Relaxed point defects in NdMoN3 (R3c)

Each is one defect in a periodic cell, named by the atoms that it adds and removes. Nearby atoms may have rearranged, and its site needn't be the most stable one. Unless it was free, the lattice is the bulk crystal's, which may come from another functional.

One N vacancy (Mo16N47Nd16, net moment 1 μB), relaxed in r2SCAN:
79
Lattice="-11.3165 0 0 16.9747 9.8004 0 -5.6582 -3.2668 -9.2469" pbc="T T T"
Mo -0.057 6.443 -9.191
Mo -8.506 1.613 -9.084
Mo 5.651 6.557 -9.074
Mo -2.86 1.655 -9.047
N -11.711 -1.619 -8.251
N -9.708 0.486 -8.256
N -6.863 1.133 -8.253
N -3.191 3.352 -8.329
N -1.198 5.4 -8.254
N 4.447 5.411 -8.29
N 7.249 6.055 -8.276
N -1.266 1.144 -8.245
N 2.504 3.233 -8.211
N 1.663 6.01 -8.194
N -5.919 -1.665 -8.096
N -4.115 0.69 -8.039
Nd 0.008 3.216 -7.973
Nd 5.639 3.308 -8.044
Nd -8.484 -1.658 -7.937
Nd -2.835 -1.61 -7.9
Mo -5.724 -0.237 -6.948
Mo 2.689 5.016 -6.916
Mo -2.812 4.858 -6.777
Mo -11.302 -0.033 -6.744
N 0.352 1.607 -5.961
N 4.287 3.625 -6.001
N -1.546 3.747 -5.987
N 3.242 6.534 -5.955
N 8.872 6.499 -5.989
N -10.086 -1.163 -5.94
N -1.58 -0.515 -5.91
N -7.277 -0.393 -5.931
N 6.951 4.319 -5.929
N 1.322 4.37 -5.889
N -4.444 -0.879 -5.745
Nd -2.756 1.612 -5.643
Nd 2.814 1.718 -5.649
Nd 5.665 6.495 -5.637
Nd 11.319 6.548 -5.609
Mo 5.49 3.331 -4.474
Mo -0.018 3.268 -4.438
Mo 2.883 8.155 -4.42
Mo 8.482 8.188 -4.435
N -4.143 2.545 -3.893
N 1.631 7.02 -3.666
N 10.124 7.697 -3.673
N -8.898 -0.056 -3.572
N -6.951 2.096 -3.646
N -1.244 2.126 -3.648
N 1.554 2.764 -3.601
N -0.407 4.889 -3.643
N 7.297 6.991 -3.647
N 4.504 7.605 -3.647
N 5.297 4.839 -3.517
N -3.024 -0.094 -3.42
Nd -2.907 4.8 -3.372
Nd -5.599 0.036 -3.337
Nd -0.027 -0.001 -3.296
Nd 2.766 4.911 -3.286
Mo 11.284 6.565 -2.155
Mo -2.857 1.613 -2.133
Mo 2.824 1.639 -2.104
Mo 5.642 6.558 -2.128
N -2.489 3.335 -1.42
N 11.698 8.189 -1.353
N -7.262 0.51 -1.319
N 1.223 1.141 -1.294
N -4.437 1.183 -1.305
N 1.213 5.402 -1.344
N 6.904 5.455 -1.266
N 4.093 6.055 -1.294
N 9.752 6.077 -1.301
N 6.019 8.201 -1.296
N 3.123 3.26 -1.227
N -1.603 0.645 -1.132
Nd -0.041 3.286 -1.023
Nd 5.626 3.316 -0.978
Nd 8.476 8.18 -1.027
Nd 14.127 8.187 -1.033
